Relaxed crystal structures

Ge3C6O6N2H14 (P21212), relaxed in HSE06+D3:
{"group": "P2_12_12", "cell": {"a": 5.313, "b": 7.375, "c": 14.661}, "sites": [["N", "4c", 0.1865, 0.1328, 0.2154], ["H", "4c", 0.0573, 0.2683, 0.3829], ["H", "4c", 0.1259, 0.2637, 0.215], ["H", "4c", 0.1264, 0.7015, 0.6158], ["H", "4c", 0.1281, 0.6337, 0.8031], ["H", "4c", 0.1601, 0.1235, 0.5318], ["H", "4c", 0.2301, 0.4305, 0.5245], ["H", "4c", 0.2606, 0.9186, 0.3005], ["Ge", "2a", 0, 0, 0.11], ["Ge", "4c", 0.2362, 0.1201, 0.9165], ["C", "4c", 0.1318, 0.0401, 0.4711], ["C", "4c", 0.1356, 0.0364, 0.3002], ["C", "4c", 0.1812, 0.1496, 0.3851], ["O", "2a", 0, 0, 0.8585], ["O", "2b", 0, 0.5, 0.1223], ["O", "4c", 0.1778, 0.1411, 0.0318], ["O", "4c", 0.245, 0.3328, 0.8668]]}

KC4H4O5N2SF·H2O (P-1), relaxed in HSE06+D3:
{"group": "P-1", "cell": {"a": 6.614, "b": 8.413, "c": 8.997, "alpha": 69.96, "beta": 72.31, "gamma": 72.82}, "sites": [["K", "2i", 0.1722, 0.1592, 0.4129], ["C", "2i", 0.29, 0.2913, 0.8994], ["C", "2i", 0.3832, 0.7175, 0.3311], ["C", "2i", 0.4659, 0.5379, 0.7692], ["C", "2i", 0.4982, 0.8182, 0.1686], ["O", "2i", 0.0591, 0.501, 0.1897], ["O", "2i", 0.0348, 0.8097, 0.1254], ["O", "2i", 0.0731, 0.9219, 0.7333], ["O", "2i", 0.1846, 0.337, 0.6236], ["O", "2i", 0.2723, 0.7856, 0.4363], ["O", "2i", 0.4756, 0.6861, 0.753], ["N", "2i", 0.3362, 0.4481, 0.8957], ["N", "2i", 0.406, 0.5477, 0.3455], ["H", "2i", 0.0452, 0.001, 0.7979], ["H", "2i", 0.2078, 0.8414, 0.7527], ["H", "2i", 0.2215, 0.2251, 1.0242], ["H", "2i", 0.2434, 0.5045, 0.9848], ["H", "2i", 0.3182, 0.4768, 0.4485], ["H", "2i", 0.3901, 0.8533, 0.0862], ["S", "2i", 0.076, 0.3327, 0.7921], ["F", "2i", 0.4738, 0.0335, 0.8165]]}

Tl2CN2 (P-1), relaxed in HSE06+D3:
{"group": "P-1", "cell": {"a": 5.314, "b": 6.566, "c": 9.598, "alpha": 98.15, "beta": 98.2, "gamma": 113.31}, "sites": [["Tl", "2i", 0.0845, 0.9475, 0.3205], ["Tl", "2i", 0.3206, 0.6812, 0.9554], ["Tl", "2i", 0.3867, 0.5733, 0.3179], ["C", "1a", 0, 0, 0], ["C", "2i", 0.2663, 0.7311, 0.6405], ["N", "2i", 0.0937, 0.753, 0.7055], ["N", "2i", 0.2154, 0.0068, 0.071], ["N", "2i", 0.4489, 0.7094, 0.5829]]}

KBC2NH9 (P21/c), relaxed in HSE06+D3:
{"group": "P2_1/c", "cell": {"a": 10.748, "b": 5.324, "c": 9.386, "beta": 96.02}, "sites": [["K", "4e", 0.1365, 0.0323, 0.1841], ["B", "4e", 0.1525, 0.5048, 0.3472], ["C", "4e", 0.3483, 0.1891, 0.9594], ["C", "4e", 0.3592, 0.5873, 0.2643], ["N", "4e", 0.283, 0.0934, 0.829], ["H", "4e", 0.093, 0.1563, 0.9059], ["H", "4e", 0.0956, 0.5486, 0.2286], ["H", "4e", 0.1526, 0.7009, 0.4201], ["H", "4e", 0.2928, 0.1654, 0.5047], ["H", "4e", 0.3143, 0.6444, 0.1594], ["H", "4e", 0.3695, 0.0431, 0.0422], ["H", "4e", 0.3769, 0.7583, 0.3302], ["H", "4e", 0.4381, 0.2271, 0.4404], ["H", "4e", 0.4505, 0.5087, 0.2473]]}

KBNH5 (P21/c), relaxed in HSE06+D3:
{"group": "P2_1/c", "cell": {"a": 7.676, "b": 5.069, "c": 9.252, "beta": 101.15}, "sites": [["K", "4e", 0.1858, -0.0683, 0.1835], ["B", "4e", 0.2256, 0.412, 0.3591], ["N", "4e", 0.4085, 0.1841, 0.8374], ["H", "4e", 0.1588, 0.2467, 0.9336], ["H", "4e", 0.1252, 0.429, 0.2377], ["H", "4e", 0.2234, 0.6329, 0.4171], ["H", "4e", 0.4923, 0.2057, 0.9357], ["H", "4e", 0.4641, 1.0462, 0.7804]]}

CsC2NS2O4F6 (C2/c), relaxed in HSE06+D3:
{"group": "C2/c", "cell": {"a": 22.523, "b": 6.985, "c": 13.49, "beta": 93.54}, "sites": [["Cs", "8f", 0.2332, 0.1217, 0.3488], ["C", "8f", 0.0763, 0.0697, 0.116], ["C", "8f", 0.0804, 0.4458, 0.8819], ["N", "8f", 0.1492, 0.1705, 0.9741], ["S", "8f", 0.153, 0.1382, 0.0894], ["S", "8f", 0.1568, 0.3605, 0.9141], ["O", "8f", 0.1667, 0.3035, 0.1497], ["O", "8f", 0.1798, 0.3102, 0.8208], ["O", "8f", 0.1864, 0.0326, 0.6121], ["O", "8f", 0.1844, 0.4833, 0.4684], ["F", "8f", 0.0389, 0.2123, 0.0967], ["F", "8f", 0.0471, 0.3077, 0.8414], ["F", "8f", 0.0591, 0.0808, 0.5624], ["F", "8f", 0.0565, 0.4914, 0.4627], ["F", "8f", 0.0761, 0.0257, 0.2115], ["F", "8f", 0.0832, 0.4112, 0.3179]]}

KC6O3NH4 (P21/c), relaxed in HSE06+D3:
{"group": "P2_1/c", "cell": {"a": 3.659, "b": 24.054, "c": 8.189, "beta": 112.5}, "sites": [["K", "4e", 0.1703, 0.0256, 0.2062], ["C", "4e", 0.0189, 0.7132, 0.7312], ["C", "4e", 0.0576, 0.6742, 0.8572], ["C", "4e", 0.1205, 0.1216, 0.6892], ["C", "4e", 0.1971, 0.1998, 0.947], ["C", "4e", 0.3308, 0.1053, 0.8712], ["C", "4e", 0.3637, 0.1487, -0.0043], ["O", "4e", 0.149, 0.5968, 0.1021], ["O", "4e", 0.2931, 0.0436, 0.5758], ["O", "4e", 0.4665, 0.0573, 0.9238], ["N", "4e", 0.0862, 0.0856, 0.5499], ["H", "4e", 0.149, 0.7539, 0.7674], ["H", "4e", 0.2295, 0.2307, 0.0475], ["H", "4e", 0.2182, 0.6829, 0.9958], ["H", "4e", 0.5291, 0.1391, 0.1335]]}

KC6O3NH4 (P21/c), relaxed in HSE06+D3:
{"group": "P2_1/c", "cell": {"a": 3.593, "b": 24.677, "c": 7.515, "beta": 111.31}, "sites": [["K", "4e", 0.3218, 0.0184, 0.2612], ["C", "4e", -0.222, 0.7168, 0.569], ["C", "4e", -0.1271, 0.6847, 0.733], ["C", "4e", 0.2568, 0.1324, 0.7715], ["C", "4e", 0.4536, 0.1938, 1.0993], ["C", "4e", 0.496, 0.1086, 0.9512], ["N", "4e", 0.5805, 0.1426, 1.1056], ["O", "4e", -0.1448, 0.6306, 0.0549], ["O", "4e", 0.0528, 0.0537, 0.5769], ["O", "4e", 0.6366, 0.0618, 0.9799], ["C", "4e", 0.1441, 0.1027, 0.5847], ["H", "4e", 0.4534, 0.7854, 0.7652], ["H", "4e", 0.1278, 0.2585, -0.0737], ["H", "4e", 0.0564, 0.7011, 0.8704], ["H", "4e", 0.7858, 0.1295, 0.2368]]}
